Relaxed structures from a DFT study of C on N's site next to interstitial H in AlN (P63mc)

They can include metastable forms, forms that only their symmetry keeps from distorting, and reference structures, such as a clean host or a free molecule. Many lattices were held, and may come from another functional. Learned potentials proposed many of the starting structures, and made any amorphous part.

A supercell with the defect (36 Al, 1 C, 1 H and 35 N atoms), relaxed in r2SCAN:
73
Lattice="-7.7678 -2.6908 -4.9789 7.7678 2.6908 -4.9789 4.6607 -8.0725 4.9789" pbc="T T T"
N 1.546 -0.896 -8.052
N -1.558 -0.907 -8.045
Al 0.001 -1.805 -7.467
H -1.556 -3.386 -5.945
N 1.602 -4.488 -5.565
N 4.67 -4.49 -5.581
C -1.554 -4.416 -5.583
N -3.125 -1.796 -5.56
N 0.015 -1.795 -5.557
N 3.101 -1.797 -5.559
N 4.655 0.908 -5.562
Al 1.56 -6.28 -4.98
Al 4.658 -6.278 -4.978
Al 3.137 -3.588 -4.973
Al -1.555 -0.903 -4.971
Al 1.557 -0.886 -4.971
Al 4.655 -0.891 -4.998
Al 6.206 1.794 -4.967
Al -3.21 -3.584 -4.911
Al 0.103 -3.585 -4.911
N -4.659 -6.276 -3.079
N -1.552 -6.274 -3.086
N 1.559 -6.279 -3.081
N 4.656 -6.285 -3.078
N 7.764 -6.279 -3.079
N 3.119 -3.588 -3.073
N 6.217 -3.628 -3.123
N -1.555 -0.9 -3.074
N 1.554 -0.89 -3.074
N 4.653 -0.899 -3.107
N 7.777 -0.901 -3.107
N -3.135 -3.578 -3.032
N 0.032 -3.578 -3.031
Al 6.214 -1.84 -2.595
Al -3.106 -7.175 -2.498
Al 0.003 -7.172 -2.498
Al 3.106 -7.184 -2.484
Al 6.212 -7.176 -2.487
Al -4.679 -4.491 -2.469
Al -1.553 -4.476 -2.507
Al 1.576 -4.493 -2.47
Al 4.666 -4.493 -2.49
Al 7.769 -4.488 -2.492
Al -3.114 -1.782 -2.475
Al 0.003 -1.782 -2.475
Al 3.108 -1.792 -2.487
Al 9.322 -1.795 -2.49
Al 4.649 0.888 -2.491
N -1.559 -9.864 -0.586
N 0.01 -7.175 -0.602
N 3.109 -7.183 -0.585
N 6.216 -7.17 -0.589
N -1.554 -4.485 -0.597
N 1.564 -4.496 -0.583
N 4.663 -4.485 -0.59
N 7.768 -4.48 -0.592
N 10.877 -4.49 -0.586
N -0.016 -1.788 -0.583
N 3.058 -1.797 -0.585
Al -0.008 -8.96 0
Al -1.546 -6.289 -0.032
Al 1.558 -6.285 0.004
Al 4.661 -6.279 0
Al 7.764 -6.271 0.003
Al 0.008 -3.587 -0.02
Al 3.106 -3.589 0.003
Al 6.216 -3.575 -0.01
Al 1.526 -0.893 0.008
N 1.555 -6.282 1.904
N 4.659 -6.279 1.899
N 7.763 -6.276 1.9
Al 3.108 -7.177 2.493
Al 6.212 -7.171 2.493

A supercell with the defect (36 Al, 1 C, 1 H and 35 N atoms), relaxed in HSE06:
73
Lattice="-7.7678 -2.6908 -4.9789 7.7678 2.6908 -4.9789 4.6607 -8.0725 4.9789" pbc="T T T"
N 1.545 -0.897 -8.051
N -1.558 -0.907 -8.044
Al 0.001 -1.806 -7.467
H -1.556 -3.379 -5.946
N 1.603 -4.488 -5.565
N 4.67 -4.49 -5.581
C -1.554 -4.412 -5.584
N -3.125 -1.796 -5.559
N 0.015 -1.796 -5.557
N 3.1 -1.797 -5.558
N 4.654 0.909 -5.562
Al 1.56 -6.28 -4.981
Al 4.658 -6.278 -4.978
Al 3.137 -3.588 -4.973
Al -1.555 -0.904 -4.971
Al 1.557 -0.885 -4.971
Al 4.655 -0.891 -4.999
Al 6.206 1.794 -4.967
Al -3.212 -3.585 -4.91
Al 0.105 -3.585 -4.91
N -4.659 -6.276 -3.078
N -1.551 -6.274 -3.086
N 1.56 -6.279 -3.081
N 4.656 -6.285 -3.077
N 7.764 -6.279 -3.079
N 3.119 -3.588 -3.073
N 6.217 -3.628 -3.123
N -1.555 -0.9 -3.074
N 1.554 -0.89 -3.073
N 4.652 -0.899 -3.107
N 7.778 -0.902 -3.107
N -3.136 -3.578 -3.031
N 0.032 -3.579 -3.03
Al 6.214 -1.84 -2.596
Al -3.106 -7.175 -2.498
Al 0.004 -7.173 -2.498
Al 3.106 -7.184 -2.484
Al 6.212 -7.176 -2.488
Al -4.68 -4.491 -2.468
Al -1.553 -4.476 -2.508
Al 1.576 -4.493 -2.47
Al 4.666 -4.493 -2.49
Al 7.769 -4.488 -2.492
Al -3.114 -1.782 -2.476
Al 0.003 -1.782 -2.475
Al 3.108 -1.792 -2.487
Al 9.322 -1.795 -2.49
Al 4.649 0.887 -2.491
N -1.559 -9.864 -0.585
N 0.01 -7.175 -0.602
N 3.11 -7.183 -0.585
N 6.216 -7.17 -0.589
N -1.554 -4.485 -0.596
N 1.564 -4.496 -0.582
N 4.663 -4.484 -0.59
N 7.768 -4.479 -0.591
N 10.877 -4.49 -0.586
N -0.016 -1.788 -0.583
N 3.057 -1.797 -0.584
Al -0.008 -8.96 0
Al -1.546 -6.289 -0.033
Al 1.558 -6.285 0.004
Al 4.661 -6.279 0
Al 7.763 -6.271 0.003
Al 0.008 -3.588 -0.021
Al 3.106 -3.589 0.003
Al 6.215 -3.574 -0.01
Al 1.525 -0.893 0.008
N 1.555 -6.282 1.904
N 4.659 -6.279 1.899
N 7.764 -6.276 1.901
Al 3.108 -7.178 2.493
Al 6.212 -7.171 2.493

A supercell with the defect (36 Al, 1 C, 1 H and 35 N atoms), relaxed in PBEsol:
73
Lattice="-7.7678 -2.6908 -4.9789 7.7678 2.6908 -4.9789 4.6607 -8.0725 4.9789" pbc="T T T"
N 1.545 -0.897 -8.051
N -1.558 -0.908 -8.043
Al 0 -1.807 -7.467
H -1.557 -3.356 -5.943
N 1.605 -4.49 -5.566
N 4.671 -4.491 -5.582
C -1.554 -4.407 -5.585
N -3.124 -1.798 -5.559
N 0.014 -1.798 -5.557
N 3.099 -1.798 -5.557
N 4.654 0.909 -5.561
Al 1.561 -6.28 -4.981
Al 4.658 -6.278 -4.978
Al 3.139 -3.588 -4.973
Al -1.555 -0.905 -4.972
Al 1.557 -0.885 -4.972
Al 4.655 -0.891 -5
Al 6.206 1.794 -4.967
Al -3.214 -3.587 -4.908
Al 0.107 -3.587 -4.908
N -4.66 -6.277 -3.078
N -1.551 -6.273 -3.087
N 1.56 -6.28 -3.081
N 4.656 -6.286 -3.077
N 7.764 -6.279 -3.079
N 3.12 -3.588 -3.072
N 6.217 -3.63 -3.123
N -1.555 -0.901 -3.074
N 1.554 -0.89 -3.073
N 4.652 -0.9 -3.108
N 7.778 -0.902 -3.108
N -3.137 -3.579 -3.028
N 0.033 -3.579 -3.027
Al 6.214 -1.84 -2.596
Al -3.106 -7.175 -2.5
Al 0.003 -7.172 -2.499
Al 3.106 -7.185 -2.484
Al 6.212 -7.176 -2.488
Al -4.681 -4.493 -2.468
Al -1.553 -4.476 -2.509
Al 1.578 -4.494 -2.47
Al 4.666 -4.493 -2.49
Al 7.769 -4.489 -2.492
Al -3.114 -1.781 -2.475
Al 0.003 -1.781 -2.475
Al 3.109 -1.792 -2.488
Al 9.322 -1.796 -2.49
Al 4.648 0.886 -2.491
N -1.558 -9.864 -0.585
N 0.011 -7.176 -0.603
N 3.11 -7.184 -0.584
N 6.216 -7.17 -0.589
N -1.554 -4.485 -0.597
N 1.565 -4.498 -0.581
N 4.664 -4.483 -0.59
N 7.767 -4.478 -0.591
N 10.877 -4.491 -0.586
N -0.017 -1.788 -0.582
N 3.055 -1.799 -0.585
Al -0.007 -8.96 -0.001
Al -1.545 -6.289 -0.034
Al 1.559 -6.286 0.005
Al 4.661 -6.278 0
Al 7.762 -6.27 0.003
Al 0.008 -3.588 -0.023
Al 3.106 -3.59 0.003
Al 6.215 -3.569 -0.012
Al 1.524 -0.893 0.008
N 1.555 -6.283 1.905
N 4.659 -6.279 1.899
N 7.763 -6.276 1.901
Al 3.108 -7.178 2.493
Al 6.212 -7.172 2.493

A supercell with the defect (36 Al, 1 C, 1 H and 35 N atoms), relaxed in RPBE:
73
Lattice="-7.7678 -2.6908 -4.9789 7.7678 2.6908 -4.9789 4.6607 -8.0725 4.9789" pbc="T T T"
N 1.545 -0.897 -8.05
N -1.558 -0.908 -8.043
Al 0 -1.807 -7.466
H -1.556 -3.369 -5.947
N 1.604 -4.49 -5.566
N 4.671 -4.491 -5.582
C -1.554 -4.409 -5.585
N -3.125 -1.797 -5.559
N 0.015 -1.797 -5.556
N 3.1 -1.797 -5.557
N 4.654 0.91 -5.561
Al 1.561 -6.28 -4.981
Al 4.658 -6.278 -4.978
Al 3.138 -3.588 -4.973
Al -1.555 -0.905 -4.972
Al 1.557 -0.885 -4.971
Al 4.655 -0.891 -5
Al 6.206 1.794 -4.966
Al -3.212 -3.586 -4.909
Al 0.105 -3.587 -4.909
N -4.66 -6.277 -3.078
N -1.551 -6.273 -3.088
N 1.56 -6.28 -3.081
N 4.656 -6.286 -3.077
N 7.764 -6.279 -3.079
N 3.119 -3.588 -3.072
N 6.217 -3.63 -3.123
N -1.555 -0.901 -3.074
N 1.554 -0.89 -3.073
N 4.653 -0.9 -3.107
N 7.778 -0.903 -3.107
N -3.136 -3.579 -3.028
N 0.032 -3.579 -3.028
Al 6.214 -1.841 -2.595
Al -3.106 -7.174 -2.5
Al 0.003 -7.172 -2.5
Al 3.106 -7.185 -2.484
Al 6.211 -7.176 -2.488
Al -4.681 -4.492 -2.468
Al -1.553 -4.476 -2.509
Al 1.577 -4.494 -2.47
Al 4.666 -4.493 -2.49
Al 7.769 -4.489 -2.492
Al -3.114 -1.781 -2.476
Al 0.003 -1.781 -2.475
Al 3.109 -1.792 -2.488
Al 9.322 -1.796 -2.49
Al 4.648 0.886 -2.49
N -1.559 -9.864 -0.585
N 0.011 -7.175 -0.603
N 3.11 -7.184 -0.584
N 6.216 -7.17 -0.589
N -1.554 -4.485 -0.597
N 1.565 -4.497 -0.581
N 4.664 -4.483 -0.59
N 7.767 -4.478 -0.591
N 10.877 -4.491 -0.586
N -0.017 -1.788 -0.582
N 3.056 -1.799 -0.585
Al -0.008 -8.96 -0.001
Al -1.545 -6.289 -0.034
Al 1.558 -6.286 0.004
Al 4.661 -6.278 0
Al 7.763 -6.27 0.003
Al 0.008 -3.588 -0.022
Al 3.107 -3.59 0.003
Al 6.215 -3.569 -0.013
Al 1.524 -0.892 0.008
N 1.555 -6.283 1.905
N 4.659 -6.279 1.899
N 7.764 -6.276 1.901
Al 3.108 -7.178 2.492
Al 6.212 -7.171 2.493
